Relaxed structures from a DFT study of SiH2Cl2 adsorbed on Si-terminated C54-TiSi2(111) precovered with 10.3 Cl per nm²

They can include metastable forms and reference structures, such as a clean host or a free molecule. Learned potentials proposed many of the starting structures, and made any amorphous part.

A slab (Cl16H2Si49Ti24), relaxed in rev-vdW-DF2 with the first 30 atoms held:
91
Lattice="11.8869 0 0 -3.2621 11.4608 0 0 0 27.5" pbc="T T F"
Si 0.07 2.651 6
Si 6.014 2.651 6
Si 2.945 6.471 6
Si 8.889 6.471 6
Si -0.123 10.292 6
Si 5.82 10.292 6
Si 3.042 1.896 6.934
Si 8.986 1.896 6.934
Si -0.026 5.716 6.934
Si 5.917 5.716 6.934
Si 2.849 9.536 6.934
Si 8.792 9.536 6.934
Ti 5.072 0.384 7.256
Ti 11.016 0.384 7.256
Ti 2.004 4.204 7.256
Ti 7.947 4.204 7.256
Ti -1.065 8.024 7.256
Ti 4.879 8.024 7.256
Ti -0.968 3.448 8.19
Ti 4.975 3.448 8.19
Ti 1.907 7.269 8.19
Ti 7.85 7.269 8.19
Ti -1.162 11.089 8.19
Ti 4.782 11.089 8.19
Si 1.062 1.936 8.512
Si 7.005 1.936 8.512
Si 3.937 5.757 8.512
Si 9.88 5.757 8.512
Si 0.868 9.577 8.512
Si 6.812 9.577 8.512
Si 9.941 1.198 9.428
Si 0.956 5.023 9.414
Si -2.129 8.829 9.424
Si 3.799 8.832 9.447
Si 3.958 1.239 9.461
Si 6.9 4.999 9.455
Si 8.916 3.449 9.731
Si 2.937 3.492 9.717
Si -0.158 7.244 9.675
Si 5.79 7.244 9.687
Si 2.666 11.147 9.689
Si 8.629 11.093 9.684
Si -0.256 10.32 10.548
Si -0.021 2.668 10.565
Si 6.027 2.758 10.705
Si 2.86 6.526 10.721
Si 8.849 6.49 10.651
Si 5.783 10.32 10.707
Ti 7.708 8.72 10.944
Ti -1.024 4.967 10.996
Ti 8.018 1.177 11.143
Ti 4.864 5.049 11.08
Ti 1.751 8.837 11.066
Ti 2.005 1.159 11.202
Ti 10.919 0.368 11.947
Ti 1.843 4.163 11.919
Ti -1.225 7.954 11.914
Ti 4.747 8.02 11.855
Si 3.672 10.367 11.884
Ti 7.979 4.172 11.961
Si 6.857 6.366 11.974
Si 0.808 6.518 11.993
Ti 4.849 0.338 12.05
Si 4.036 2.818 12.05
Si -2.32 10.199 12.056
Si 10.054 2.752 12.236
Si 0.414 2.401 13.132
Si 6.754 1.731 13.176
Si 0.28 9.526 13.187
Cl 6.772 8.102 13.332
Si 9.652 5.502 13.35
Cl 2.836 0.335 13.468
Si 4.211 5.629 13.516
Si 8.969 0.636 13.634
Cl 3.301 7.69 13.857
Cl 8.488 10.687 14.023
Cl 9.67 7.561 14.127
Cl 6.936 3.555 14.214
Cl 2.364 4.723 14.302
Cl 5.002 10.269 14.502
Cl 5.662 0.567 14.608
Cl -1.266 4.8 15.077
Cl 0.748 2.111 15.202
Cl 0.633 9.273 15.235
Cl 9.294 1.633 15.438
Cl 5.223 5.78 15.369
Cl 4.042 2.523 17.005
H 2.139 4.686 17.313
Si 2.748 3.634 18.16
Cl 1.253 2.428 18.885
H 3.51 4.182 19.306

A slab (Cl16H2Si49Ti24), relaxed in rev-vdW-DF2 with the first 30 atoms held:
91
Lattice="11.8869 0 0 -3.2621 11.4608 0 0 0 27.5" pbc="T T F"
Si 0.07 2.651 6
Si 6.014 2.651 6
Si 2.945 6.471 6
Si 8.889 6.471 6
Si -0.123 10.292 6
Si 5.82 10.292 6
Si 3.042 1.896 6.934
Si 8.986 1.896 6.934
Si -0.026 5.716 6.934
Si 5.917 5.716 6.934
Si 2.849 9.536 6.934
Si 8.792 9.536 6.934
Ti 5.072 0.384 7.256
Ti 11.016 0.384 7.256
Ti 2.004 4.204 7.256
Ti 7.947 4.204 7.256
Ti -1.065 8.024 7.256
Ti 4.879 8.024 7.256
Ti -0.968 3.448 8.19
Ti 4.975 3.448 8.19
Ti 1.907 7.269 8.19
Ti 7.85 7.269 8.19
Ti -1.162 11.089 8.19
Ti 4.782 11.089 8.19
Si 1.062 1.936 8.512
Si 7.005 1.936 8.512
Si 3.937 5.757 8.512
Si 9.88 5.757 8.512
Si 0.868 9.577 8.512
Si 6.812 9.577 8.512
Si 9.941 1.198 9.428
Si 0.956 5.023 9.414
Si -2.128 8.829 9.424
Si 3.799 8.832 9.447
Si 3.958 1.239 9.461
Si 6.9 4.999 9.456
Si 8.916 3.449 9.731
Si 2.937 3.492 9.717
Si -0.158 7.244 9.675
Si 5.79 7.244 9.687
Si 2.666 11.148 9.689
Si 8.629 11.093 9.684
Si -0.256 10.32 10.548
Si -0.021 2.668 10.564
Si 6.027 2.758 10.705
Si 2.86 6.526 10.721
Si 8.849 6.49 10.651
Si 5.783 10.32 10.707
Ti 7.708 8.72 10.944
Ti -1.025 4.967 10.996
Ti 8.019 1.177 11.143
Ti 4.864 5.049 11.08
Ti 1.751 8.837 11.067
Ti 2.005 1.159 11.202
Ti 10.919 0.368 11.947
Ti 1.843 4.163 11.918
Ti -1.225 7.954 11.914
Ti 4.747 8.02 11.855
Si 3.672 10.366 11.884
Ti 7.979 4.172 11.961
Si 6.857 6.367 11.974
Si 0.808 6.517 11.993
Ti 4.849 0.339 12.05
Si 4.036 2.818 12.05
Si -2.32 10.199 12.056
Si 10.054 2.752 12.236
Si 0.414 2.401 13.131
Si 6.755 1.731 13.176
Si 0.28 9.526 13.188
Cl 6.772 8.102 13.332
Si 9.651 5.502 13.351
Cl 2.835 0.335 13.469
Si 4.211 5.629 13.517
Si 8.969 0.636 13.635
Cl 3.302 7.691 13.857
Cl 8.487 10.687 14.023
Cl 9.67 7.561 14.127
Cl 6.935 3.555 14.214
Cl 2.363 4.724 14.302
Cl 5.003 10.269 14.504
Cl 5.662 0.566 14.608
Cl -1.266 4.8 15.077
Cl 0.747 2.11 15.201
Cl 0.633 9.273 15.236
Cl 9.294 1.634 15.438
Cl 5.222 5.779 15.37
Cl 4.034 2.519 16.993
H 2.096 4.65 17.306
Si 2.721 3.605 18.15
Cl 1.244 2.372 18.87
H 3.473 4.16 19.299

A slab (Cl16H2Si49Ti24), relaxed in rev-vdW-DF2 with the first 30 atoms held:
91
Lattice="11.8869 0 0 -3.2621 11.4608 0 0 0 27.5" pbc="T T F"
Si 0.07 2.651 6
Si 6.014 2.651 6
Si 2.945 6.471 6
Si 8.889 6.471 6
Si -0.123 10.292 6
Si 5.82 10.292 6
Si 3.042 1.896 6.934
Si 8.986 1.896 6.934
Si -0.026 5.716 6.934
Si 5.917 5.716 6.934
Si 2.849 9.536 6.934
Si 8.792 9.536 6.934
Ti 5.072 0.384 7.256
Ti 11.016 0.384 7.256
Ti 2.004 4.204 7.256
Ti 7.947 4.204 7.256
Ti -1.065 8.024 7.256
Ti 4.879 8.024 7.256
Ti -0.968 3.448 8.19
Ti 4.975 3.448 8.19
Ti 1.907 7.269 8.19
Ti 7.85 7.269 8.19
Ti -1.162 11.089 8.19
Ti 4.782 11.089 8.19
Si 1.062 1.936 8.512
Si 7.005 1.936 8.512
Si 3.937 5.757 8.512
Si 9.88 5.757 8.512
Si 0.868 9.577 8.512
Si 6.812 9.577 8.512
Si 4.037 1.238 9.426
Si 9.94 1.212 9.42
Si 6.864 5.051 9.436
Si 3.774 8.855 9.448
Si 0.89 5.053 9.455
Si -2.186 8.849 9.465
Si 2.885 3.444 9.643
Si 8.826 3.453 9.655
Si -0.193 7.313 9.72
Si 5.774 7.308 9.744
Si 2.74 11.119 9.717
Si 8.674 11.149 9.656
Si -0.001 10.476 10.543
Si -0.07 2.627 10.608
Si 8.777 6.47 10.604
Si 2.841 6.554 10.553
Si 5.798 10.348 10.604
Si 5.885 2.715 10.75
Ti 7.884 1.133 10.933
Ti 1.986 1.159 11.015
Ti 4.805 5.009 10.999
Ti -1.092 4.952 11.234
Ti 7.789 8.791 11.274
Ti 1.928 8.862 11.303
Ti 1.787 4.214 11.784
Ti 11.01 0.353 11.88
Ti 7.804 4.147 11.878
Si -2.036 10.284 11.865
Ti 5.107 0.417 12.004
Si 9.783 2.582 12.014
Si 3.799 2.749 12.063
Ti -1.152 7.919 12.056
Ti 4.797 7.954 12.059
Si 6.73 6.337 12.232
Si 0.923 6.542 12.172
Si 3.938 10.415 12.178
Si 0.18 10.049 13.027
Si 3.366 5.59 13.143
Si 6.213 10.14 13.24
Si 9.269 5.723 13.262
Cl 0.988 0.825 13.402
Cl 0.1 3.988 13.446
Cl 2.909 8.018 13.588
Cl 8.805 8.024 13.58
Si 7.315 1.294 13.722
Si 9.626 1.128 13.901
Cl 4.313 1.793 13.974
Cl 7.008 3.432 14.171
Cl 5.925 6.98 14.221
Cl 0.05 7.139 14.197
Cl 0.1 10.277 15.121
Cl 3.44 5.087 15.163
Cl 9.424 5.383 15.311
Cl 6.505 9.836 15.323
Cl 6.681 0.34 15.49
Cl 10.39 1.723 15.734
Cl 3.285 8.139 17.124
H 2.127 10.609 18.079
Si 3.132 9.623 18.541
Cl 4.94 10.574 18.759
H 2.774 8.993 19.833

A slab (Cl16H2Si49Ti24), relaxed in rev-vdW-DF2 with the first 30 atoms held:
91
Lattice="11.8869 0 0 -3.2621 11.4608 0 0 0 27.5" pbc="T T F"
Si 0.07 2.651 6
Si 6.014 2.651 6
Si 2.945 6.471 6
Si 8.889 6.471 6
Si -0.123 10.292 6
Si 5.82 10.292 6
Si 3.042 1.896 6.934
Si 8.986 1.896 6.934
Si -0.026 5.716 6.934
Si 5.917 5.716 6.934
Si 2.849 9.536 6.934
Si 8.792 9.536 6.934
Ti 5.072 0.384 7.256
Ti 11.016 0.384 7.256
Ti 2.004 4.204 7.256
Ti 7.947 4.204 7.256
Ti -1.065 8.024 7.256
Ti 4.879 8.024 7.256
Ti -0.968 3.448 8.19
Ti 4.975 3.448 8.19
Ti 1.907 7.269 8.19
Ti 7.85 7.269 8.19
Ti -1.162 11.089 8.19
Ti 4.782 11.089 8.19
Si 1.062 1.936 8.512
Si 7.005 1.936 8.512
Si 3.937 5.757 8.512
Si 9.88 5.757 8.512
Si 0.868 9.577 8.512
Si 6.812 9.577 8.512
Si 3.969 1.248 9.435
Si 9.958 1.195 9.424
Si 0.947 5.018 9.401
Si -2.139 8.861 9.413
Si 6.879 5.003 9.466
Si 3.755 8.803 9.465
Si -0.195 7.27 9.644
Si 2.644 11.166 9.628
Si 8.895 3.438 9.728
Si 2.929 3.483 9.7
Si 5.802 7.282 9.712
Si 8.659 11.095 9.707
Si -0.219 10.335 10.53
Si -0.034 2.665 10.556
Si 2.844 6.486 10.678
Si 8.839 6.511 10.652
Si 5.866 10.348 10.707
Si 6.011 2.745 10.824
Ti -1.058 4.956 10.959
Ti 7.768 8.758 10.989
Ti 2.001 1.162 11.118
Ti 8.063 1.212 11.141
Ti 4.84 5.022 11.127
Ti 1.759 8.799 11.236
Si 3.718 10.423 11.723
Ti 4.905 0.372 11.948
Ti 1.794 4.184 11.868
Si 0.727 6.493 11.908
Ti -1.237 8.022 11.898
Ti 4.701 7.99 11.887
Ti 10.943 0.384 11.967
Ti 8.011 4.2 11.966
Si 6.828 6.382 11.983
Si 3.9 2.719 12.078
Si -2.203 10.326 12.213
Si 10.106 2.763 12.256
Si 0.513 2.331 13.106
Si 0.064 10.076 13.064
Si 6.862 1.735 13.228
Si 9.717 5.527 13.325
Cl 6.744 8.132 13.342
Cl 2.919 8.225 13.447
Si 9.004 0.609 13.715
Si 4.218 5.088 13.704
Cl 1.941 5.326 14.075
Cl 9.721 7.597 14.101
Cl 8.451 10.705 14.095
Cl 7.098 3.592 14.262
Cl 5.536 0.533 14.42
Cl 5.036 10.323 14.674
Cl 4.056 3.262 14.839
Cl 0.987 2.07 15.128
Cl -1.244 4.822 15.073
Cl 0.125 9.804 15.163
Cl 4.908 6.264 15.321
Cl 9.482 1.679 15.444
Cl 3.495 1.081 17.743
Cl 6.61 2.335 17.652
H 4.189 3.88 18.018
Si 4.725 2.568 18.449
H 4.826 2.435 19.921

A slab (Cl16H2Si49Ti24), relaxed in rev-vdW-DF2 with the first 30 atoms held:
91
Lattice="11.8869 0 0 -3.2621 11.4608 0 0 0 27.5" pbc="T T F"
Si 0.07 2.651 6
Si 6.014 2.651 6
Si 2.945 6.471 6
Si 8.889 6.471 6
Si -0.123 10.292 6
Si 5.82 10.292 6
Si 3.042 1.896 6.934
Si 8.986 1.896 6.934
Si -0.026 5.716 6.934
Si 5.917 5.716 6.934
Si 2.849 9.536 6.934
Si 8.792 9.536 6.934
Ti 5.072 0.384 7.256
Ti 11.016 0.384 7.256
Ti 2.004 4.204 7.256
Ti 7.947 4.204 7.256
Ti -1.065 8.024 7.256
Ti 4.879 8.024 7.256
Ti -0.968 3.448 8.19
Ti 4.975 3.448 8.19
Ti 1.907 7.269 8.19
Ti 7.85 7.269 8.19
Ti -1.162 11.089 8.19
Ti 4.782 11.089 8.19
Si 1.062 1.936 8.512
Si 7.005 1.936 8.512
Si 3.937 5.757 8.512
Si 9.88 5.757 8.512
Si 0.868 9.577 8.512
Si 6.812 9.577 8.512
Si 9.963 1.196 9.417
Si 0.943 5.016 9.399
Si -2.13 8.825 9.425
Si 3.81 8.857 9.429
Si 3.991 1.222 9.476
Si 6.873 4.991 9.474
Si 8.89 3.443 9.722
Si 2.925 3.487 9.72
Si -0.166 7.253 9.656
Si 5.796 7.26 9.71
Si 2.697 11.123 9.686
Si 8.641 11.087 9.673
Si -0.261 10.322 10.542
Si -0.022 2.658 10.567
Si 5.785 10.344 10.644
Si 8.822 6.471 10.653
Si 2.905 6.586 10.75
Si 5.926 2.71 10.862
Ti 7.981 1.184 11.015
Ti -1.023 4.963 11.024
Ti 7.716 8.725 10.956
Ti 1.782 8.885 11.025
Ti 4.853 5.054 11.143
Ti 2.042 1.17 11.231
Ti 10.943 0.329 11.926
Ti 1.792 4.197 11.89
Si 0.824 6.584 11.937
Ti -1.239 7.936 11.892
Ti 4.82 8.093 11.897
Ti 4.867 0.262 11.993
Ti 7.958 4.143 11.971
Si 6.852 6.357 12.041
Si 3.779 10.366 12.027
Si -2.29 10.193 12.059
Si 10.002 2.657 12.202
Si 3.956 2.85 12.307
Si 0.369 2.415 13.128
Si 0.346 9.44 13.146
Si 7.013 1.568 13.181
Si 9.632 5.494 13.339
Si 5.616 11.277 13.289
Cl 2.88 0.246 13.447
Cl 6.828 8.158 13.375
Si 4.202 5.698 13.595
Cl 3.646 7.869 14.04
Cl 8.632 10.69 14.025
Cl 9.711 7.541 14.122
Cl 2.057 5.23 14.191
Cl 7.309 3.294 14.366
Cl 5.812 0.307 14.45
Cl 4.061 2.866 14.465
Cl 10.403 4.707 15.13
Cl 0.648 2.181 15.203
Cl 0.693 9.171 15.196
Cl 5.283 5.654 15.4
Cl 5.685 11.417 15.4
Cl 7.5 8.179 16.979
H -1.54 7.777 17.283
Cl -2.104 10.611 17.431
Si 9.302 8.659 17.855
H 9.155 8.517 19.322

A slab (Cl14Si48Ti24), relaxed in rev-vdW-DF2 with the first 30 atoms held:
86
Lattice="11.8869 0 0 -3.2621 11.4608 0 0 0 27.5" pbc="T T F"
Si 0.07 2.651 6
Si 6.014 2.651 6
Si 2.945 6.471 6
Si 8.889 6.471 6
Si -0.123 10.292 6
Si 5.82 10.292 6
Si 3.042 1.896 6.934
Si 8.986 1.896 6.934
Si -0.026 5.716 6.934
Si 5.917 5.716 6.934
Si 2.849 9.536 6.934
Si 8.792 9.536 6.934
Ti 5.072 0.384 7.256
Ti 11.016 0.384 7.256
Ti 2.004 4.204 7.256
Ti 7.947 4.204 7.256
Ti -1.065 8.024 7.256
Ti 4.879 8.024 7.256
Ti -0.968 3.448 8.19
Ti 4.975 3.448 8.19
Ti 1.907 7.269 8.19
Ti 7.85 7.269 8.19
Ti -1.162 11.089 8.19
Ti 4.782 11.089 8.19
Si 1.062 1.936 8.512
Si 7.005 1.936 8.512
Si 3.937 5.757 8.512
Si 9.88 5.757 8.512
Si 0.868 9.577 8.512
Si 6.812 9.577 8.512
Si 9.941 1.196 9.429
Si 0.956 5.023 9.415
Si -2.129 8.828 9.424
Si 3.8 8.832 9.446
Si 3.959 1.238 9.461
Si 6.9 5 9.455
Si 8.917 3.447 9.729
Si 2.935 3.493 9.718
Si -0.157 7.244 9.676
Si 5.79 7.244 9.687
Si 2.668 11.146 9.692
Si 8.628 11.092 9.683
Si -0.257 10.319 10.547
Si -0.02 2.668 10.566
Si 6.029 2.759 10.705
Si 2.861 6.527 10.723
Si 8.849 6.491 10.65
Si 5.777 10.317 10.709
Ti 7.706 8.72 10.944
Ti -1.024 4.968 10.995
Ti 8.015 1.176 11.142
Ti 4.864 5.048 11.08
Ti 1.753 8.838 11.061
Ti 2.005 1.157 11.201
Ti 10.918 0.366 11.947
Ti 1.842 4.162 11.924
Ti -1.222 7.954 11.913
Ti 4.747 8.018 11.858
Si 3.669 10.365 11.897
Ti 4.848 0.341 12.05
Si 4.036 2.818 12.045
Ti 7.983 4.173 11.956
Si 6.857 6.366 11.975
Si 0.812 6.518 11.997
Si -2.32 10.197 12.054
Si 10.058 2.75 12.235
Si 0.417 2.393 13.136
Si 6.756 1.738 13.177
Si 0.285 9.522 13.184
Si 9.653 5.509 13.343
Cl 6.77 8.098 13.339
Cl 2.836 0.33 13.464
Si 4.213 5.614 13.525
Si 8.966 0.632 13.626
Cl 3.315 7.668 13.87
Cl 8.484 10.683 14.022
Cl 9.674 7.563 14.127
Cl 6.974 3.564 14.208
Cl 2.372 4.704 14.315
Cl 4.959 10.265 14.475
Cl 5.647 0.619 14.633
Cl -1.282 4.791 15.072
Cl 0.758 2.105 15.207
Cl 0.652 9.271 15.229
Cl 9.299 1.602 15.441
Cl 5.223 5.74 15.378
